Relaxed point defects in Sr5Ga6O14 (P21/c)

Each is one defect in a periodic cell, named by the atoms that it adds and removes. Nearby atoms may have rearranged, and its site needn't be the most stable one. Unless it was free, the lattice is the bulk crystal's, which may come from another functional.

N in place of one O atom (Ga24NO55Sr20, charge +1), loosely relaxed in r2SCAN:
100
Lattice="8.1558 -8.1909 -0.0025 -8.1558 -8.1909 0.0025 -7.7157 0 -10.8826" pbc="T T T"
Sr -4.39 -10.268 -10.86
Sr -7.801 -8.213 -10.862
Sr -2.794 -6.196 -10.877
Sr -11.079 -6.126 -10.878
Sr -12.555 -10.109 -10.745
Sr -9.022 -11.57 -10.531
Sr -9.061 -3.374 -10.513
O -8.567 -14.133 -9.863
O -8.579 -5.888 -9.875
O -11.201 -11.85 -9.623
O -3.01 -11.836 -9.531
O -11.262 -8.269 -9.394
O -3.089 -8.283 -9.443
O -5.044 -6.05 -9.44
O -5.014 -14.233 -9.321
O -5.945 -8.861 -9.263
O -5.944 -0.65 -9.185
O -8.64 -9.685 -9.11
O -0.461 -9.699 -9.115
O -6.446 -3.44 -9.15
O -6.481 -11.672 -9.046
Ga -4.674 -7.702 -8.601
Ga -12.831 -7.69 -8.5
Ga -6.983 -10.05 -8.273
Ga -10.018 -8.872 -8.178
Ga -1.872 -8.898 -8.212
Ga -5.606 -4.793 -8.176
Ga -6.986 -1.871 -8.234
Ga -5.624 -12.997 -8.063
Ga -0.475 -6.017 -8.047
Ga -8.647 -5.925 -8.049
Ga -2.828 -3.619 -7.82
Ga -2.833 -11.791 -7.731
O -7.01 -13.828 -7.15
O -1.035 -7.584 -7.212
O -9.222 -7.505 -7.201
O -6.998 -5.562 -7.222
O -1.557 -4.776 -7.173
O -9.648 -4.691 -7.082
O -10.583 -10.171 -6.972
O -2.513 -10.116 -6.959
O -4.384 -12.395 -6.853
O -4.396 -4.172 -6.936
O -4.517 -7.702 -6.802
O -4.5 -15.978 -6.716
O -7.054 -9.949 -6.46
O 1.14 -9.993 -6.411
Sr -6.616 -7.414 -5.78
Sr 1.532 -7.453 -5.638
Sr -3.014 -14.374 -5.547
Sr -4.632 -10.157 -5.474
Sr -3.138 -6.121 -5.49
Sr 0.162 -4.074 -5.497
Sr -4.495 -2.007 -5.492
Sr -7.814 -4.084 -5.38
Sr -9.175 -8.911 -5.101
Sr -1.18 -8.937 -5.129
O -0.793 -6.358 -4.527
O -8.814 -6.354 -4.405
O -3.284 -8.615 -4.106
O 3.047 -6.272 -4.114
O -3.137 -0.524 -4.114
O -3.266 -12.135 -4.039
O -6.124 -11.589 -3.858
O -5.357 -6.079 -3.94
O -3.242 -4.035 -3.943
O 2.122 -11.3 -3.702
O -0.668 -10.814 -3.654
O -6.668 -8.775 -3.674
O -0.628 -2.588 -3.675
Ga -4.845 -12.763 -3.368
O 0.941 -8.499 -3.293
Ga -4.868 -4.452 -3.095
Ga -2.091 -11.563 -2.751
Ga -7.138 -10.388 -2.846
Ga 0.883 -10.332 -2.697
Ga -5.879 -7.388 -2.699
Ga -0.74 -6.436 -2.712
Ga -1.962 -3.469 -2.749
Ga -0.765 -14.502 -2.593
Ga 2.713 -6.993 -2.411
Ga 5.205 -8.791 -2.325
Ga -3.137 -8.657 -2.306
N 0.895 -7.404 -2.241
O -0.991 -4.784 -1.806
O -1.408 -12.955 -1.732
O -7.275 -6.642 -1.742
O -1.728 -15.778 -1.643
O -1.891 -7.47 -1.644
O 3.21 -5.262 -1.634
O -2.795 -10.347 -1.519
O 3.655 -8.214 -1.457
O -2.587 -2.243 -1.486
O -4.696 -8.041 -1.442
O -4.73 -4.526 -1.297
O 1.042 -2.341 -1.035
O 0.808 -10.539 -0.908
Sr 1.229 -4.821 -0.344
Sr 1.331 -13.046 -0.244
Sr -8.114 -8.214 -0.006

N in place of one O atom (Ga24NO55Sr20, charge +3, atomic moments summing to 1.5 μB), loosely relaxed in r2SCAN:
100
Lattice="8.1558 -8.1909 -0.0025 -8.1558 -8.1909 0.0025 -7.7157 0 -10.8826" pbc="T T T"
Sr -2.786 -6.23 -10.822
Sr -7.638 -16.169 -10.744
Sr -4.408 -10.112 -10.668
Sr -11.1 -6.25 -10.708
Sr -9.052 -11.623 -10.471
Sr -9.084 -3.485 -10.466
O -8.617 -14.078 -9.866
O -8.659 -6.022 -9.874
O -3.074 -11.962 -9.591
O -11.214 -11.807 -9.627
O -3.108 -8.289 -9.388
O -5.173 -14.309 -9.331
O -6.026 -8.652 -9.318
O -11.305 -8.34 -9.323
O -0.482 -9.694 -9.245
O -4.827 -5.971 -9.239
O -6.611 -3.558 -9.227
O -5.915 -0.795 -9.241
O -6.308 -11.505 -9.079
O -8.641 -9.714 -9.098
Ga -12.9 -7.763 -8.479
Ga -4.671 -7.674 -8.5
Ga -6.952 -9.904 -8.293
Ga -7.045 -1.952 -8.308
Ga -1.846 -8.941 -8.224
Ga -5.639 -12.956 -8.104
Ga -10.032 -8.95 -8.139
Ga -0.559 -6.019 -8.052
Ga -5.681 -4.758 -8.096
Ga -8.672 -6.065 -8.043
Ga -2.818 -11.872 -7.786
Ga -2.967 -3.631 -7.807
O -7.138 -13.609 -7.233
O -0.981 -7.628 -7.233
O -7.003 -5.728 -7.238
O -1.793 -4.923 -7.223
O -9.302 -7.568 -7.14
O -9.647 -4.77 -7.122
O -2.465 -10.203 -7.019
O -4.354 -12.476 -6.878
O -10.528 -10.258 -6.902
O -4.546 -4.009 -6.896
O -4.6 -15.896 -6.684
O -4.524 -7.85 -6.72
O 1.015 -10.165 -6.513
O -7.03 -9.832 -6.475
Sr -8.282 -11.937 -5.829
Sr -6.603 -7.48 -5.661
Sr -3.058 -14.3 -5.497
Sr -4.538 -10.242 -5.511
Sr 1.546 -6.994 -5.54
Sr -3.024 -6.344 -5.459
Sr -4.73 -1.851 -5.513
Sr -7.829 -4.19 -5.44
Sr -0.921 -9.052 -5.195
Sr -9.343 -8.845 -5.02
O -0.622 -6.346 -4.469
O -6.328 -11.937 -4.297
O -8.878 -6.409 -4.346
O -3.081 -8.701 -4.151
O -5.256 -6.252 -4.036
O -3.085 -4.214 -3.953
O -3.253 -0.638 -3.97
O -3.386 -12.034 -3.878
O -5.993 -3.373 -3.842
O -0.586 -10.908 -3.665
O 1.559 -8.844 -3.749
O 3.155 -6.305 -3.715
O -0.64 -2.57 -3.722
Ga -4.982 -12.715 -3.277
Ga -4.757 -4.574 -3.313
O -6.657 -8.827 -3.213
Ga 1.058 -10.435 -2.876
Ga -2.016 -3.337 -2.794
Ga 0.841 -3.297 -2.781
Ga -2.059 -11.49 -2.719
Ga -0.618 -6.265 -2.674
Ga 2.406 -7.622 -2.633
Ga -0.811 -14.493 -2.536
Ga -3.014 -8.559 -2.365
Ga -5.586 -6.88 -2.311
N -6.96 -9.511 -2.203
Ga 5.14 -8.764 -2.194
O -0.585 -4.437 -1.913
O 0.912 -6.915 -1.787
O -1.544 -12.967 -1.699
O -1.885 -7.209 -1.712
O -7.293 -6.545 -1.706
O 2.371 -3.894 -1.683
O 6.431 -7.616 -1.556
O -4.808 -5.183 -1.57
O -2.487 -10.16 -1.453
O -4.565 -8.086 -1.406
O -2.716 -2.301 -1.442
O 3.594 -8.108 -1.325
O 1.017 -10.526 -1.06
Sr 1.397 -12.893 -0.266
Sr -0.265 -8.435 -0.198
Sr 1.291 -5.361 -0.051
Sr -4.786 -10.197 -0.002

N in place of one O atom (Ga24NO55Sr20, charge +2, atomic moments summing to 0.7 μB), loosely relaxed in r2SCAN:
100
Lattice="8.1558 -8.1909 -0.0025 -8.1558 -8.1909 0.0025 -7.7157 0 -10.8826" pbc="T T T"
Sr -4.364 -10.171 -10.824
Sr -2.818 -6.175 -10.836
Sr -7.649 -16.103 -10.684
Sr -12.383 -10.134 -10.671
Sr -8.96 -11.631 -10.475
Sr -9.14 -3.392 -10.476
O -8.66 -14.085 -9.816
O -8.667 -5.971 -9.848
O -11.133 -11.864 -9.569
O -3.076 -11.847 -9.541
O -5.132 -14.267 -9.354
O -3.086 -8.263 -9.416
O -5.978 -8.772 -9.306
O -11.249 -8.264 -9.343
O -4.945 -5.991 -9.328
O -0.449 -9.647 -9.201
O -5.902 -0.717 -9.21
O -6.461 -11.601 -9.104
O -8.659 -9.678 -9.121
O -6.559 -3.491 -9.129
Ga -4.675 -7.686 -8.569
Ga -12.839 -7.694 -8.503
Ga -6.988 -9.98 -8.298
Ga -7.011 -1.887 -8.261
Ga -1.85 -8.917 -8.218
Ga -5.676 -12.969 -8.105
Ga -10.016 -8.909 -8.127
Ga -5.659 -4.766 -8.094
Ga -8.701 -6.012 -8.03
Ga -0.564 -6.001 -8.006
Ga -2.904 -3.627 -7.752
Ga -2.859 -11.846 -7.745
O -7.104 -13.707 -7.181
O -0.983 -7.622 -7.203
O -7.041 -5.629 -7.23
O -9.265 -7.544 -7.125
O -1.733 -4.89 -7.116
O -9.707 -4.764 -7.091
O -2.447 -10.171 -6.991
O -4.414 -12.423 -6.884
O -10.566 -10.206 -6.907
O -4.491 -4.084 -6.878
O -4.518 -7.765 -6.776
O -4.543 -15.933 -6.713
O 1.07 -10.003 -6.456
O -7.087 -9.869 -6.494
Sr -6.623 -7.424 -5.745
Sr 1.484 -7.373 -5.729
Sr -4.578 -10.122 -5.619
Sr -0.048 -3.964 -5.614
Sr -3.059 -14.385 -5.484
Sr -3.105 -6.241 -5.43
Sr -7.901 -4.11 -5.446
Sr -4.618 -1.961 -5.397
Sr -1.071 -8.999 -5.12
Sr -9.238 -8.871 -5.025
O -8.828 -6.363 -4.365
O -0.666 -6.38 -4.439
O -6.162 -11.611 -4.326
O -3.208 -8.712 -4.133
O -3.292 -12.182 -3.96
O -3.19 -4.045 -3.989
O -3.194 -0.442 -4.045
O -5.209 -6.256 -3.929
O 2.947 -6.258 -3.895
O -6.082 -3.452 -3.811
O 1.571 -8.861 -3.692
O -0.64 -10.846 -3.643
O -6.704 -8.776 -3.638
O -0.642 -2.579 -3.615
Ga -4.984 -12.692 -3.492
Ga -4.789 -4.591 -3.163
Ga -7.037 -10.502 -3.135
Ga 1.029 -10.448 -2.859
Ga -2.074 -11.557 -2.724
Ga 2.348 -7.529 -2.667
Ga -5.854 -7.439 -2.651
Ga -2.044 -3.409 -2.704
Ga -0.748 -14.494 -2.554
Ga -0.719 -6.298 -2.628
Ga -3.091 -8.677 -2.335
Ga 5.164 -8.673 -2.255
O 0.903 -6.797 -1.769
O -1.443 -12.969 -1.692
O -1.855 -7.456 -1.7
O -7.227 -6.605 -1.724
O -1.106 -4.692 -1.718
O 2.748 -3.965 -1.653
O -1.69 -15.761 -1.552
O -2.65 -10.304 -1.463
N 1.754 -3.029 -1.453
O -2.664 -2.158 -1.466
O -4.659 -8.132 -1.434
O 3.599 -8.009 -1.409
O -4.595 -4.587 -1.365
O 0.957 -10.51 -1.04
Sr 1.483 -12.922 -0.351
Sr -0.147 -8.377 -0.142
Sr 1.148 -5.162 -0.079
Sr -3.341 -6.184 0.001

N in place of one O atom (Ga24NO55Sr20, charge -1), loosely relaxed in r2SCAN:
100
Lattice="8.1558 -8.1909 -0.0025 -8.1558 -8.1909 0.0025 -7.7157 0 -10.8826" pbc="T T T"
Sr -12.545 -10.297 -10.879
Sr -4.39 -10.24 -10.873
Sr -9.019 -3.347 -10.56
Sr -9.034 -11.567 -10.529
O -8.652 -14.095 -9.851
O -8.619 -5.897 -9.866
O -2.988 -11.801 -9.562
O -11.143 -11.832 -9.524
O -11.214 -8.28 -9.463
O -5.012 -14.237 -9.407
O -3.082 -8.288 -9.441
O -5.03 -6.052 -9.4
O -5.926 -0.673 -9.261
O -5.932 -8.872 -9.232
O -6.468 -11.666 -9.119
O -8.62 -9.71 -9.096
O -0.461 -9.672 -9.11
O -6.44 -3.47 -9.146
Ga -12.796 -7.712 -8.613
Ga -4.656 -7.705 -8.588
Ga -6.972 -10.079 -8.252
Ga -6.961 -1.885 -8.291
Ga -10.027 -8.895 -8.199
Ga -1.873 -8.893 -8.189
Ga -5.621 -13.006 -8.143
Ga -8.666 -5.972 -8.053
Ga -5.61 -4.802 -8.14
Ga -0.526 -5.957 -8.035
Ga -2.835 -11.8 -7.76
Ga -2.799 -3.615 -7.728
O -7.007 -13.832 -7.241
O -9.145 -7.579 -7.217
O -1.083 -7.54 -7.189
O -7.023 -5.567 -7.208
O -9.731 -4.78 -7.101
O -10.644 -10.129 -6.952
O -1.497 -4.722 -7.033
O -4.417 -12.362 -6.918
O -2.45 -10.15 -6.943
O -4.386 -4.208 -6.9
O -4.454 -15.951 -6.825
O -4.493 -7.698 -6.789
O 1.139 -10.037 -6.481
O -6.988 -10.004 -6.442
Sr -6.613 -7.45 -5.787
Sr 1.594 -7.496 -5.805
Sr -3.085 -6.161 -5.463
Sr -3.158 -14.359 -5.441
Sr 0.18 -12.291 -5.433
Sr -4.562 -10.231 -5.405
Sr -4.592 -2.057 -5.419
Sr 0.448 -4.256 -5.298
Sr -9.216 -8.984 -5.126
Sr -1.058 -8.911 -5.074
O -8.85 -6.362 -4.421
O -0.736 -6.407 -4.396
O -3.199 -8.647 -4.106
N 2.794 -6.16 -4.069
O -3.168 -0.548 -4.125
O -3.281 -12.142 -4
O -3.307 -4.011 -3.987
O -5.253 -6.243 -3.936
O 2.002 -11.619 -3.796
O -6.032 -11.433 -3.726
O -0.686 -10.805 -3.658
O 1.409 -8.828 -3.684
O -6.816 -8.739 -3.663
O -0.646 -2.675 -3.705
Ga -4.876 -12.8 -3.158
Ga -4.879 -4.583 -3.138
Ga -7.208 -10.361 -2.81
Ga 0.958 -10.407 -2.826
Ga 2.285 -7.401 -2.782
Ga -2.073 -3.387 -2.772
Ga -2.103 -11.567 -2.736
Ga -5.893 -7.461 -2.681
Ga -0.771 -14.504 -2.612
Ga -0.753 -6.338 -2.582
Ga -3.085 -8.675 -2.304
Ga 5.055 -8.68 -2.327
O -1.258 -4.726 -1.757
O -1.822 -15.711 -1.655
O -1.294 -12.925 -1.741
O 0.862 -6.752 -1.718
O -7.282 -6.669 -1.745
O -1.842 -7.503 -1.616
O -2.664 -10.309 -1.473
O -4.681 -8.129 -1.47
O 3.467 -8.129 -1.503
O -2.682 -2.146 -1.516
O -4.732 -4.576 -1.338
O 3.447 -4.479 -1.327
O 0.9 -10.509 -1.009
O 0.843 -2.258 -0.999
Sr 1.32 -4.844 -0.372
Sr 1.312 -13.004 -0.339
Sr 4.804 -6.116 -0.073
Sr -0.025 -8.227 -0.003
Sr 8.13 -8.179 -0.004
Sr -3.322 -6.107 -0.027

N in place of one O atom (Ga24NO55Sr20, atomic moments summing to 0.7 μB), relaxed in r2SCAN:
100
Lattice="8.1558 -8.1909 -0.0025 -8.1558 -8.1909 0.0025 -7.7157 0 -10.8826" pbc="T T T"
Sr -12.545 -10.285 -10.856
Sr -4.396 -10.259 -10.859
Sr -9.023 -3.345 -10.569
Sr -9.028 -11.563 -10.521
O -8.623 -14.102 -9.856
O -8.608 -5.906 -9.877
O -2.986 -11.81 -9.57
O -11.146 -11.821 -9.525
O -5.02 -14.234 -9.398
O -11.22 -8.281 -9.442
O -3.077 -8.291 -9.433
O -5.016 -6.052 -9.387
O -5.937 -8.863 -9.243
O -5.927 -0.671 -9.249
O -6.465 -11.66 -9.119
O -8.627 -9.693 -9.096
O -0.455 -9.683 -9.118
O -6.435 -3.471 -9.139
Ga -12.8 -7.705 -8.602
Ga -4.655 -7.712 -8.585
Ga -6.975 -10.068 -8.268
Ga -6.961 -1.889 -8.29
Ga -10.03 -8.898 -8.181
Ga -1.859 -8.898 -8.194
Ga -5.624 -13 -8.136
Ga -8.665 -5.975 -8.064
Ga -5.613 -4.807 -8.135
Ga -0.52 -5.97 -8.045
Ga -2.828 -11.786 -7.773
Ga -2.832 -3.606 -7.73
O -7.021 -13.794 -7.213
O -9.194 -7.554 -7.196
O -1.044 -7.558 -7.192
O -7.023 -5.591 -7.217
O -9.714 -4.761 -7.113
O -1.551 -4.759 -7.074
O -4.401 -12.368 -6.916
O -10.634 -10.136 -6.923
O -2.456 -10.143 -6.942
O -4.408 -4.198 -6.886
O -4.483 -15.912 -6.807
O -4.498 -7.729 -6.784
O -7.021 -9.999 -6.454
O 1.146 -10.027 -6.477
Sr -6.619 -7.464 -5.787
Sr 1.533 -7.52 -5.848
Sr -3.094 -14.318 -5.54
Sr -3.101 -6.171 -5.481
Sr -7.932 -4.103 -5.451
Sr -7.9 -12.298 -5.435
Sr -4.594 -10.232 -5.414
Sr -4.604 -2.042 -5.4
Sr -9.272 -8.912 -5.082
Sr -1.089 -8.93 -5.083
O -8.849 -6.372 -4.422
O -0.67 -6.385 -4.418
O -3.212 -8.676 -4.103
O -3.263 -0.391 -4.107
O -3.277 -12.179 -3.98
N 2.862 -6.226 -3.965
O -3.308 -4.01 -4.003
O -5.244 -6.262 -3.945
O -6.13 -11.605 -3.768
O 2.012 -11.634 -3.804
O -0.676 -10.818 -3.681
O 1.434 -8.853 -3.69
O -6.732 -8.813 -3.68
O -0.689 -2.617 -3.693
Ga -4.837 -12.76 -3.102
Ga -4.874 -4.604 -3.143
Ga -7.209 -10.412 -2.826
Ga 0.961 -10.439 -2.831
Ga -2.094 -3.396 -2.768
Ga -2.071 -11.573 -2.736
Ga -5.874 -7.491 -2.689
Ga 2.266 -7.512 -2.692
Ga -0.757 -14.505 -2.609
Ga -0.761 -6.323 -2.605
Ga -3.081 -8.687 -2.301
Ga 5.065 -8.668 -2.306
O -7.267 -6.693 -1.765
O -1.272 -4.729 -1.765
O -1.266 -12.924 -1.74
O 0.869 -6.728 -1.748
O -1.806 -15.711 -1.646
O -1.825 -7.509 -1.645
O -2.661 -10.325 -1.481
O -4.668 -8.133 -1.459
O -2.705 -2.143 -1.528
O 3.485 -8.123 -1.445
O -4.722 -4.58 -1.345
O 3.452 -4.499 -1.296
O 0.897 -10.503 -1.016
O 0.866 -2.293 -1.016
Sr 1.318 -13.022 -0.342
Sr 1.314 -4.853 -0.338
Sr -0.039 -8.222 -0.006
Sr 8.15 -8.187 -0.005
Sr -3.322 -6.114 -0.031
Sr 4.829 -6.118 -0.018
